Relaxed surfaces of MgNb3O8 (Cm)

Miller indices refer to the conventional cell with roughly a = 12.9 Å, b = 3.9 Å, c = 6.9 Å, beta = 107.0°. A slab's termination, or an adsorbate's site, needn't be the most stable one. Unless it was free, the lattice is the bulk crystal's, which may come from another functional.

A (010) slab with H2O added as an adsorbate (2 H, 8 Mg, 24 Nb and 65 O atoms), relaxed in r2SCAN with the first 36 atoms held:
99
Lattice="6.7593 0 0 -0.5195 24.1208 0 0 0 22.6357" pbc="T T F"
O 5.627 20.081 5.717
O 0.716 22.405 5.762
O 4.392 23.512 5.787
O 1.692 18.944 5.895
O 4.353 17.516 6.121
Nb 3.804 19.422 6.123
Mg 0.032 0.026 6.184
O 2.08 0.792 6.234
O 6.085 1.984 6.167
Nb 0.66 20.481 6.199
O 2.87 21.141 6.198
Nb 2.696 23.127 6.218
O 5.952 4.391 7.787
O 2.911 5.47 7.752
O 0.615 13.976 7.821
Nb 5.913 2.465 7.856
O 4.628 15.033 7.854
Nb 4.544 16.958 7.902
Nb 2.243 1.365 8.031
O 2.426 16.309 8.009
O 0.607 20.213 7.99
O 0.242 0.652 8.147
O 4.016 2.046 8.105
O 1.319 3.04 8.11
Mg 4.826 6.189 8.136
O 0.18 6.806 8.119
O 6.066 11.42 8.144
O 3.451 12.835 8.061
Nb 5.537 13.206 8.128
Mg 1.379 18.025 8.138
O 3.44 18.833 8.061
O 2.418 23.456 8.134
Nb 1.207 5.137 8.195
O 6.254 17.415 8.156
O 4.225 8.112 8.317
Nb 2.377 14.417 8.283
O 4.188 17.321 9.942
O 6.019 2.282 9.981
Nb 0.502 7.205 10.049
Nb 4.094 8.511 10.018
Nb 6.368 10.914 10.007
O 1.333 11.315 10.037
O 1.547 18.728 9.998
O 5.364 20.055 9.998
Mg -0.491 24.099 10.045
O 2.162 0.814 10.073
O 1.086 5.217 10.144
O 6.336 9.006 10.124
O 4.194 10.389 10.059
Mg 3.151 12.087 10.074
O 5.368 12.903 10.082
O 2.366 14.249 10.099
Nb 3.619 19.354 10.098
O 2.711 21.101 10.053
O 0.51 22.394 10.057
Nb 2.653 23.113 10.112
O 5.185 6.683 10.217
O 2.186 8.016 10.18
Nb 0.493 20.514 10.199
O 4.38 23.502 10.184
Nb 5.97 2.366 11.772
Nb 4.393 17.127 11.842
O 0.646 20.17 11.942
O 0.276 0.769 12.011
O 6.104 11.394 11.959
O 3.385 12.716 11.987
O 4.489 15.074 11.972
Mg 1.244 18.17 11.965
O 3.326 18.848 11.96
O 1.498 2.955 12.108
O 3.157 5.335 12.089
Mg 5.038 5.946 12.128
O 0.361 6.727 12.081
O 4.153 8.352 12.132
Nb 5.429 13.405 12.107
O 0.424 14.12 12.107
O 2.151 23.198 12.147
Nb 2.351 1.135 12.206
O 4.193 1.826 12.151
O 6.031 4.198 12.222
Nb 1.445 4.877 12.247
Nb 2.326 14.513 12.302
O 2.39 16.449 12.337
O 6.083 17.505 12.3
H 1.621 22.536 12.611
Nb 4.272 8.448 13.915
O 6.516 9.052 13.907
Nb 6.37 11.036 13.881
O 5.24 12.815 13.9
O 1.194 5.418 14.049
Nb 0.684 7.326 14.005
Mg 3.194 12.081 13.961
O 2.527 14.045 13.996
O 2.265 1.005 14.109
O 5.287 6.858 14.09
O 1.302 11.432 14.319
O 2.497 8.011 14.427
O 4.389 10.35 14.403
H 1.664 1.465 14.7

A (010) slab (8 Mg, 24 Nb and 64 O atoms, net moment 2 μB), relaxed in r2SCAN with the first 36 atoms held:
96
Lattice="6.7593 0 0 -0.5195 24.1208 0 0 0 22.6357" pbc="T T F"
O 5.627 20.081 5.717
O 0.716 22.405 5.762
O 4.392 23.512 5.787
O 1.692 18.944 5.895
O 4.353 17.516 6.121
Nb 3.804 19.422 6.123
Mg 0.032 0.026 6.184
O 2.08 0.792 6.234
O 6.085 1.984 6.167
Nb 0.66 20.481 6.199
O 2.87 21.141 6.198
Nb 2.696 23.127 6.218
O 5.952 4.391 7.787
O 2.911 5.47 7.752
O 0.615 13.976 7.821
Nb 5.913 2.465 7.856
O 4.628 15.033 7.854
Nb 4.544 16.958 7.902
Nb 2.243 1.365 8.031
O 2.426 16.309 8.009
O 0.607 20.213 7.99
O 0.242 0.652 8.147
O 4.016 2.046 8.105
O 1.319 3.04 8.11
Mg 4.826 6.189 8.136
O 0.18 6.806 8.119
O 6.066 11.42 8.144
O 3.451 12.835 8.061
Nb 5.537 13.206 8.128
Mg 1.379 18.025 8.138
O 3.44 18.833 8.061
O 2.418 23.456 8.134
Nb 1.207 5.137 8.195
O 6.254 17.415 8.156
O 4.225 8.112 8.317
Nb 2.377 14.417 8.283
O 2.205 0.818 10.022
O 5.972 2.339 9.987
Nb 4.1 8.515 10.017
Nb 6.367 10.914 10.008
O 1.331 11.322 10.043
O 4.196 17.263 9.955
O 1.557 18.7 10.005
O 5.359 20.038 9.991
Mg -0.492 24.052 10.035
Nb 0.515 7.2 10.051
O 6.342 9.011 10.121
O 4.198 10.394 10.055
Mg 3.15 12.087 10.073
O 5.364 12.909 10.083
O 2.365 14.248 10.099
Nb 3.651 19.272 10.101
O 2.716 21.047 10.063
O 0.559 22.371 10.092
Nb 2.695 22.975 10.112
O 4.421 23.375 10.051
O 1.109 5.222 10.153
O 5.194 6.697 10.227
O 2.191 8.026 10.176
Nb 0.496 20.48 10.216
Nb 5.995 2.404 11.788
O 0.303 0.804 11.911
Nb 2.405 1.201 11.949
Nb 4.384 17.114 11.862
O 0.604 20.093 11.94
O 6.099 11.396 11.966
O 3.379 12.709 11.992
O 4.475 15.067 11.981
Mg 1.236 18.135 11.978
O 3.324 18.81 11.985
O 2.422 23.509 11.979
O 3.161 5.352 12.101
Mg 5.041 5.964 12.132
O 0.384 6.764 12.096
O 4.148 8.382 12.138
Nb 5.423 13.4 12.106
O 0.415 14.118 12.104
O 6.087 4.261 12.198
O 4.245 1.938 12.256
O 1.51 2.966 12.344
Nb 1.446 4.906 12.313
Nb 2.318 14.499 12.305
O 2.382 16.433 12.347
O 6.075 17.467 12.324
Nb 4.275 8.475 13.918
O 6.505 9.086 13.914
Nb 6.363 11.071 13.894
O 5.229 12.836 13.908
Nb 0.688 7.383 14.009
Mg 3.188 12.088 13.975
O 2.514 14.04 14.002
O 1.215 5.474 14.087
O 5.292 6.888 14.09
O 1.295 11.45 14.342
O 2.496 8.053 14.439
O 4.387 10.377 14.417

A (010) slab with NH3 added as an adsorbate (3 H, 8 Mg, 1 N, 24 Nb and 64 O atoms, net moment 2 μB), relaxed in r2SCAN with the first 36 atoms held:
100
Lattice="6.7593 0 0 -0.5195 24.1208 0 0 0 22.6357" pbc="T T F"
O 5.627 20.081 5.717
O 0.716 22.405 5.762
O 4.392 23.512 5.787
O 1.692 18.944 5.895
O 4.353 17.516 6.121
Nb 3.804 19.422 6.123
Mg 0.032 0.026 6.184
O 2.08 0.792 6.234
O 6.085 1.984 6.167
Nb 0.66 20.481 6.199
O 2.87 21.141 6.198
Nb 2.696 23.127 6.218
O 5.952 4.391 7.787
O 2.911 5.47 7.752
O 0.615 13.976 7.821
Nb 5.913 2.465 7.856
O 4.628 15.033 7.854
Nb 4.544 16.958 7.902
Nb 2.243 1.365 8.031
O 2.426 16.309 8.009
O 0.607 20.213 7.99
O 0.242 0.652 8.147
O 4.016 2.046 8.105
O 1.319 3.04 8.11
Mg 4.826 6.189 8.136
O 0.18 6.806 8.119
O 6.066 11.42 8.144
O 3.451 12.835 8.061
Nb 5.537 13.206 8.128
Mg 1.379 18.025 8.138
O 3.44 18.833 8.061
O 2.418 23.456 8.134
Nb 1.207 5.137 8.195
O 6.254 17.415 8.156
O 4.225 8.112 8.317
Nb 2.377 14.417 8.283
O 2.186 0.811 10.019
O 5.953 2.351 9.993
Nb 4.101 8.497 10.023
Nb 6.368 10.897 10
O 1.33 11.314 10.038
O 4.194 17.263 9.953
O 1.556 18.699 10.004
O 5.358 20.037 9.992
Mg -0.489 24.057 10.043
Nb 0.516 7.183 10.059
O 6.352 8.999 10.1
O 4.2 10.38 10.09
Mg 3.15 12.073 10.067
O 5.36 12.907 10.082
O 2.36 14.251 10.099
Nb 3.649 19.275 10.102
O 2.714 21.048 10.072
O 0.556 22.371 10.1
Nb 2.694 22.983 10.119
O 4.422 23.381 10.052
O 1.113 5.192 10.158
O 5.203 6.658 10.18
O 2.2 8.01 10.191
Nb 0.496 20.481 10.217
Nb 5.986 2.433 11.79
O 0.302 0.832 11.917
Nb 2.401 1.246 11.938
Nb 4.38 17.11 11.86
O 0.601 20.088 11.941
O 6.106 11.392 11.958
O 3.368 12.704 11.983
O 4.469 15.061 11.982
Mg 1.232 18.13 11.971
O 3.321 18.807 11.984
O 2.429 23.544 11.968
Mg 5.006 6.017 12.095
O 0.369 6.777 12.111
O 4.266 8.21 12.105
Nb 5.416 13.393 12.1
O 0.408 14.118 12.104
O 6.042 4.29 12.197
O 3.135 5.377 12.16
O 4.236 1.958 12.294
O 1.471 3.003 12.314
Nb 1.412 4.952 12.301
Nb 2.31 14.495 12.299
O 2.377 16.429 12.348
O 6.071 17.461 12.327
Nb 4.223 8.46 13.903
O 6.487 9.068 13.939
Nb 6.35 11.039 13.877
Mg 3.166 12.076 13.949
O 5.219 12.811 13.898
O 2.504 14.028 13.997
O 1.127 5.423 14.13
Nb 0.566 7.307 14.126
O 5.227 6.882 14.266
O 2.445 8.054 14.275
O 4.341 10.362 14.386
O 1.273 11.433 14.355
N 0.667 7.165 16.417
H 1.196 6.312 16.578
H 6.516 7.044 16.848
H 1.156 7.925 16.879

A (010) slab with NH3 added as an adsorbate (3 H, 8 Mg, 1 N, 24 Nb and 64 O atoms, net moment 4 μB), relaxed in r2SCAN with the first 36 atoms held:
100
Lattice="6.7593 0 0 -0.5195 24.1208 0 0 0 22.6357" pbc="T T F"
O 5.627 20.081 5.717
O 0.716 22.405 5.762
O 4.392 23.512 5.787
O 1.692 18.944 5.895
O 4.353 17.516 6.121
Nb 3.804 19.422 6.123
Mg 0.032 0.026 6.184
O 2.08 0.792 6.234
O 6.085 1.984 6.167
Nb 0.66 20.481 6.199
O 2.87 21.141 6.198
Nb 2.696 23.127 6.218
O 5.952 4.391 7.787
O 2.911 5.47 7.752
O 0.615 13.976 7.821
Nb 5.913 2.465 7.856
O 4.628 15.033 7.854
Nb 4.544 16.958 7.902
Nb 2.243 1.365 8.031
O 2.426 16.309 8.009
O 0.607 20.213 7.99
O 0.242 0.652 8.147
O 4.016 2.046 8.105
O 1.319 3.04 8.11
Mg 4.826 6.189 8.136
O 0.18 6.806 8.119
O 6.066 11.42 8.144
O 3.451 12.835 8.061
Nb 5.537 13.206 8.128
Mg 1.379 18.025 8.138
O 3.44 18.833 8.061
O 2.418 23.456 8.134
Nb 1.207 5.137 8.195
O 6.254 17.415 8.156
O 4.225 8.112 8.317
Nb 2.377 14.417 8.283
O 2.206 0.821 10.02
O 5.975 2.348 9.991
Nb 4.097 8.515 10.016
O 4.192 10.394 10.045
Nb 6.357 10.913 10.013
O 1.322 11.314 10.049
O 4.184 17.276 9.964
O 1.573 18.72 9.986
O 5.367 20.041 9.999
O 4.432 23.382 10.047
Mg -0.482 24.056 10.036
Nb 0.512 7.201 10.052
O 6.336 9.01 10.126
Mg 3.137 12.078 10.066
O 5.358 12.909 10.079
O 2.352 14.215 10.097
Nb 3.674 19.24 10.107
O 2.73 21.045 10.057
O 0.57 22.38 10.089
Nb 2.709 22.965 10.107
O 1.111 5.227 10.153
O 5.192 6.701 10.235
O 2.19 8.026 10.173
Nb 0.507 20.491 10.208
Nb 6.004 2.409 11.791
O 0.314 0.811 11.914
Nb 2.418 1.206 11.942
Mg 1.267 18.145 11.903
O 0.626 20.107 11.934
O 6.08 11.393 11.97
O 3.364 12.702 11.987
O 4.476 15.074 11.954
Nb 4.431 17.128 11.95
O 3.335 18.816 12.003
O 2.436 23.514 11.974
O 3.166 5.363 12.109
Mg 5.048 5.967 12.14
O 0.393 6.774 12.095
O 4.141 8.413 12.143
Nb 5.379 13.4 12.092
O 0.393 14.087 12.109
O 6.094 4.267 12.206
Nb 2.274 14.516 12.239
O 2.283 16.403 12.188
O 6.153 17.487 12.238
O 4.256 1.94 12.27
O 1.519 2.973 12.35
Nb 1.452 4.913 12.325
Nb 4.274 8.5 13.921
O 6.507 9.116 13.923
Nb 6.35 11.1 13.9
O 5.208 12.859 13.915
Nb 0.689 7.41 14.012
Mg 3.171 12.14 13.97
O 2.559 14.145 13.973
O 1.219 5.492 14.091
O 5.297 6.912 14.086
N 4.19 16.85 14.256
O 4.38 10.4 14.427
O 1.276 11.517 14.356
H 3.547 16.08 14.449
O 2.495 8.071 14.453
H 5.084 16.613 14.671
H 3.848 17.682 14.723

A (010) slab with NH3 added as an adsorbate (3 H, 8 Mg, 1 N, 24 Nb and 64 O atoms, net moment 4 μB), relaxed in r2SCAN with the first 36 atoms held:
100
Lattice="6.7593 0 0 -0.5195 24.1208 0 0 0 22.6357" pbc="T T F"
O 5.627 20.081 5.717
O 0.716 22.405 5.762
O 4.392 23.512 5.787
O 1.692 18.944 5.895
O 4.353 17.516 6.121
Nb 3.804 19.422 6.123
Mg 0.032 0.026 6.184
O 2.08 0.792 6.234
O 6.085 1.984 6.167
Nb 0.66 20.481 6.199
O 2.87 21.141 6.198
Nb 2.696 23.127 6.218
O 5.952 4.391 7.787
O 2.911 5.47 7.752
O 0.615 13.976 7.821
Nb 5.913 2.465 7.856
O 4.628 15.033 7.854
Nb 4.544 16.958 7.902
Nb 2.243 1.365 8.031
O 2.426 16.309 8.009
O 0.607 20.213 7.99
O 0.242 0.652 8.147
O 4.016 2.046 8.105
O 1.319 3.04 8.11
Mg 4.826 6.189 8.136
O 0.18 6.806 8.119
O 6.066 11.42 8.144
O 3.451 12.835 8.061
Nb 5.537 13.206 8.128
Mg 1.379 18.025 8.138
O 3.44 18.833 8.061
O 2.418 23.456 8.134
Nb 1.207 5.137 8.195
O 6.254 17.415 8.156
O 4.225 8.112 8.317
Nb 2.377 14.417 8.283
O 2.204 0.817 10.021
O 5.968 2.341 9.99
Nb 0.502 7.205 10.05
Nb 4.087 8.526 10.01
O 4.182 10.405 10.036
Nb 6.351 10.921 10.04
O 4.2 17.268 9.953
O 1.56 18.7 10.004
O 5.362 20.04 9.99
O 4.425 23.375 10.047
Mg -0.489 24.052 10.037
O 6.325 9.016 10.139
O 1.315 11.33 10.069
Mg 3.131 12.087 10.06
O 5.391 12.935 10.084
O 2.359 14.255 10.1
Nb 3.653 19.276 10.101
O 2.717 21.048 10.064
O 0.561 22.372 10.094
Nb 2.697 22.98 10.114
O 1.106 5.232 10.151
O 5.187 6.7 10.224
O 2.178 8.038 10.155
Nb 0.5 20.482 10.216
Nb 5.997 2.411 11.789
O 0.307 0.808 11.909
Nb 2.406 1.22 11.945
Nb 4.397 17.111 11.86
O 0.608 20.094 11.94
O 6.045 11.379 11.985
O 3.393 12.728 11.963
O 4.489 15.067 11.976
Mg 1.244 18.137 11.972
O 3.333 18.813 11.981
O 2.431 23.523 11.973
O 3.15 5.352 12.112
Mg 5.027 5.971 12.129
O 0.386 6.781 12.094
O 4.107 8.371 12.121
Nb 5.44 13.389 12.096
O 0.428 14.121 12.112
O 6.078 4.27 12.189
O 4.247 1.944 12.273
Nb 1.432 4.919 12.329
Nb 2.329 14.507 12.297
O 6.086 17.468 12.332
O 1.492 2.971 12.355
O 2.394 16.44 12.351
Nb 4.231 8.487 13.897
Mg 3.201 12.078 13.878
O 5.236 12.855 13.93
Nb 0.652 7.41 14.017
O 6.453 9.115 14.044
Nb 6.361 11.112 13.996
O 2.532 14.04 13.995
O 1.192 5.483 14.091
O 5.277 6.9 14.065
O 1.338 11.466 14.208
O 4.268 10.379 14.337
O 2.465 8.049 14.479
N 6.199 11.284 16.311
H 5.259 11.052 16.613
H 6.389 12.242 16.585
H 0.09 10.687 16.811

A (010) slab with NH3 added as an adsorbate (3 H, 8 Mg, 1 N, 24 Nb and 64 O atoms), relaxed in r2SCAN with the first 36 atoms held:
100
Lattice="6.7593 0 0 -0.5195 24.1208 0 0 0 22.6357" pbc="T T F"
O 5.627 20.081 5.717
O 0.716 22.405 5.762
O 4.392 23.512 5.787
O 1.692 18.944 5.895
O 4.353 17.516 6.121
Nb 3.804 19.422 6.123
Mg 0.032 0.026 6.184
O 2.08 0.792 6.234
O 6.085 1.984 6.167
Nb 0.66 20.481 6.199
O 2.87 21.141 6.198
Nb 2.696 23.127 6.218
O 5.952 4.391 7.787
O 2.911 5.47 7.752
O 0.615 13.976 7.821
Nb 5.913 2.465 7.856
O 4.628 15.033 7.854
Nb 4.544 16.958 7.902
Nb 2.243 1.365 8.031
O 2.426 16.309 8.009
O 0.607 20.213 7.99
O 0.242 0.652 8.147
O 4.016 2.046 8.105
O 1.319 3.04 8.11
Mg 4.826 6.189 8.136
O 0.18 6.806 8.119
O 6.066 11.42 8.144
O 3.451 12.835 8.061
Nb 5.537 13.206 8.128
Mg 1.379 18.025 8.138
O 3.44 18.833 8.061
O 2.418 23.456 8.134
Nb 1.207 5.137 8.195
O 6.254 17.415 8.156
O 4.225 8.112 8.317
Nb 2.377 14.417 8.283
O 4.189 17.307 9.948
O 6.003 2.253 9.982
Nb 0.505 7.219 10.041
Nb 4.095 8.519 10.017
Nb 6.365 10.924 10.01
O 1.329 11.329 10.046
O 1.552 18.728 10.002
O 5.356 20.055 10
O 2.706 21.108 10.033
Mg 0.049 0.022 10.072
O 2.193 0.778 10.065
O 1.089 5.238 10.142
O 6.337 9.019 10.12
O 4.194 10.398 10.054
Mg 3.15 12.093 10.077
O 5.366 12.915 10.082
O 2.368 14.254 10.1
Nb 3.621 19.331 10.097
O 0.502 22.397 10.074
Nb 2.673 23.082 10.066
O 5.188 6.698 10.222
O 2.188 8.033 10.176
Nb 0.486 20.521 10.197
O 4.39 23.498 10.183
Nb 5.964 2.387 11.788
Nb 4.38 17.135 11.846
O 0.646 20.177 11.939
O 1.525 3.011 12.024
O 6.093 11.406 11.964
O 3.383 12.725 11.992
O 4.483 15.088 11.981
Mg 1.235 18.179 11.968
O 3.318 18.843 11.979
O 0.261 0.806 12.08
O 3.16 5.385 12.091
Mg 5.047 5.963 12.135
O 0.366 6.763 12.08
O 4.153 8.386 12.135
Nb 5.426 13.411 12.113
O 0.42 14.131 12.108
O 2.216 23.265 12.086
O 4.218 1.849 12.221
O 6.048 4.23 12.226
Nb 1.448 4.919 12.238
Nb 2.338 1.222 12.26
Nb 2.322 14.518 12.304
O 2.382 16.456 12.337
O 6.067 17.519 12.31
H 1.635 22.615 12.502
Nb 4.273 8.471 13.917
O 6.514 9.074 13.913
Nb 6.369 11.059 13.888
O 5.232 12.839 13.908
O 1.197 5.451 14.047
Nb 0.687 7.349 14.007
Mg 3.192 12.096 13.971
O 2.521 14.057 14
O 5.289 6.881 14.088
N 2.219 1.043 14.217
O 1.299 11.454 14.332
O 2.497 8.036 14.433
O 4.39 10.374 14.412
H 1.353 1.005 14.741
H 2.993 0.804 14.826

A (010) slab with NH3 added as an adsorbate (3 H, 8 Mg, 1 N, 24 Nb and 64 O atoms, net moment 2 μB), relaxed in r2SCAN with the first 36 atoms held:
100
Lattice="6.7593 0 0 -0.5195 24.1208 0 0 0 22.6357" pbc="T T F"
O 5.627 20.081 5.717
O 0.716 22.405 5.762
O 4.392 23.512 5.787
O 1.692 18.944 5.895
O 4.353 17.516 6.121
Nb 3.804 19.422 6.123
Mg 0.032 0.026 6.184
O 2.08 0.792 6.234
O 6.085 1.984 6.167
Nb 0.66 20.481 6.199
O 2.87 21.141 6.198
Nb 2.696 23.127 6.218
O 5.952 4.391 7.787
O 2.911 5.47 7.752
O 0.615 13.976 7.821
Nb 5.913 2.465 7.856
O 4.628 15.033 7.854
Nb 4.544 16.958 7.902
Nb 2.243 1.365 8.031
O 2.426 16.309 8.009
O 0.607 20.213 7.99
O 0.242 0.652 8.147
O 4.016 2.046 8.105
O 1.319 3.04 8.11
Mg 4.826 6.189 8.136
O 0.18 6.806 8.119
O 6.066 11.42 8.144
O 3.451 12.835 8.061
Nb 5.537 13.206 8.128
Mg 1.379 18.025 8.138
O 3.44 18.833 8.061
O 2.418 23.456 8.134
Nb 1.207 5.137 8.195
O 6.254 17.415 8.156
O 4.225 8.112 8.317
Nb 2.377 14.417 8.283
O 2.221 0.82 10.026
O 6.003 2.287 9.973
Nb 0.511 7.205 10.049
Nb 4.099 8.515 10.016
Nb 6.366 10.916 10.01
O 1.331 11.32 10.042
O 4.192 17.277 9.952
O 1.553 18.706 10.001
O 5.352 20.048 9.988
O 2.703 21.063 10.044
Mg -0.493 24.09 10.042
O 6.339 9.013 10.122
O 4.197 10.395 10.058
Mg 3.148 12.087 10.072
O 5.368 12.913 10.083
O 2.364 14.248 10.1
Nb 3.639 19.292 10.095
O 0.535 22.384 10.088
Nb 2.687 23.008 10.108
O 4.415 23.4 10.086
O 1.1 5.224 10.152
O 5.189 6.698 10.222
O 2.19 8.027 10.178
Nb 0.491 20.5 10.206
Nb 5.961 2.405 11.778
Nb 4.378 17.127 11.858
O 0.601 20.108 11.934
O 0.259 0.794 11.996
O 6.1 11.399 11.966
O 3.378 12.713 11.988
O 4.474 15.073 11.978
Mg 1.228 18.146 11.961
O 3.317 18.826 11.981
O 2.368 23.454 11.994
Nb 2.343 1.146 12.051
O 3.151 5.371 12.106
Mg 5.034 5.971 12.128
O 0.366 6.766 12.094
O 4.147 8.373 12.14
Nb 5.419 13.408 12.102
O 0.414 14.124 12.105
O 4.222 1.934 12.204
O 6.057 4.258 12.205
O 1.51 2.983 12.27
Nb 1.437 4.907 12.283
Nb 2.316 14.506 12.301
O 2.378 16.44 12.344
O 6.069 17.479 12.329
Nb 4.272 8.47 13.92
O 6.504 9.08 13.913
Nb 6.362 11.064 13.891
O 5.232 12.832 13.902
Nb 0.688 7.372 14.008
Mg 3.187 12.089 13.965
O 2.515 14.043 13.998
O 1.197 5.458 14.077
O 5.286 6.883 14.102
N 2.433 0.934 14.346
O 1.295 11.447 14.339
O 4.384 10.372 14.417
O 2.495 8.04 14.452
H 3.179 0.278 14.55
H 1.577 0.552 14.736
H 2.64 1.805 14.822

A (010) slab with NH3 added as an adsorbate (3 H, 8 Mg, 1 N, 24 Nb and 64 O atoms, net moment 4 μB), relaxed in r2SCAN with the first 36 atoms held:
100
Lattice="6.7593 0 0 -0.5195 24.1208 0 0 0 22.6357" pbc="T T F"
O 5.627 20.081 5.717
O 0.716 22.405 5.762
O 4.392 23.512 5.787
O 1.692 18.944 5.895
O 4.353 17.516 6.121
Nb 3.804 19.422 6.123
Mg 0.032 0.026 6.184
O 2.08 0.792 6.234
O 6.085 1.984 6.167
Nb 0.66 20.481 6.199
O 2.87 21.141 6.198
Nb 2.696 23.127 6.218
O 5.952 4.391 7.787
O 2.911 5.47 7.752
O 0.615 13.976 7.821
Nb 5.913 2.465 7.856
O 4.628 15.033 7.854
Nb 4.544 16.958 7.902
Nb 2.243 1.365 8.031
O 2.426 16.309 8.009
O 0.607 20.213 7.99
O 0.242 0.652 8.147
O 4.016 2.046 8.105
O 1.319 3.04 8.11
Mg 4.826 6.189 8.136
O 0.18 6.806 8.119
O 6.066 11.42 8.144
O 3.451 12.835 8.061
Nb 5.537 13.206 8.128
Mg 1.379 18.025 8.138
O 3.44 18.833 8.061
O 2.418 23.456 8.134
Nb 1.207 5.137 8.195
O 6.254 17.415 8.156
O 4.225 8.112 8.317
Nb 2.377 14.417 8.283
O 2.206 0.821 10.02
O 5.975 2.347 9.991
Nb 4.097 8.516 10.016
O 4.193 10.395 10.043
Nb 6.357 10.913 10.013
O 1.322 11.314 10.049
O 4.18 17.276 9.961
O 1.572 18.721 9.986
O 5.367 20.041 10.002
O 4.431 23.382 10.047
Mg -0.483 24.057 10.035
Nb 0.512 7.201 10.053
O 6.335 9.011 10.127
Mg 3.136 12.077 10.066
O 5.36 12.911 10.079
O 2.352 14.217 10.097
Nb 3.672 19.24 10.108
O 2.73 21.046 10.058
O 0.568 22.381 10.089
Nb 2.708 22.966 10.108
O 1.11 5.227 10.153
O 5.19 6.703 10.236
O 2.189 8.027 10.172
Nb 0.505 20.492 10.209
Nb 6.005 2.41 11.791
O 0.314 0.811 11.913
Nb 2.418 1.207 11.942
O 4.477 15.074 11.949
Nb 4.432 17.127 11.947
Mg 1.268 18.142 11.9
O 0.628 20.106 11.933
O 6.08 11.393 11.97
O 3.365 12.703 11.987
O 3.334 18.813 12.004
O 2.435 23.514 11.974
O 3.165 5.362 12.108
Mg 5.047 5.966 12.14
O 0.394 6.774 12.094
O 4.134 8.422 12.143
Nb 5.381 13.4 12.091
O 0.394 14.087 12.111
O 6.094 4.267 12.206
Nb 2.275 14.516 12.241
O 2.285 16.402 12.189
O 6.154 17.487 12.232
O 4.257 1.941 12.268
Nb 1.451 4.913 12.326
O 1.518 2.973 12.35
Nb 4.271 8.502 13.92
O 6.505 9.117 13.925
Nb 6.349 11.101 13.9
O 5.207 12.858 13.914
Nb 0.687 7.41 14.011
Mg 3.172 12.141 13.972
O 2.56 14.146 13.976
O 1.219 5.493 14.091
O 5.295 6.913 14.08
N 4.184 16.855 14.25
O 4.378 10.401 14.428
O 1.276 11.518 14.355
H 3.611 16.032 14.446
O 2.494 8.072 14.454
H 5.081 16.727 14.706
H 3.738 17.663 14.671
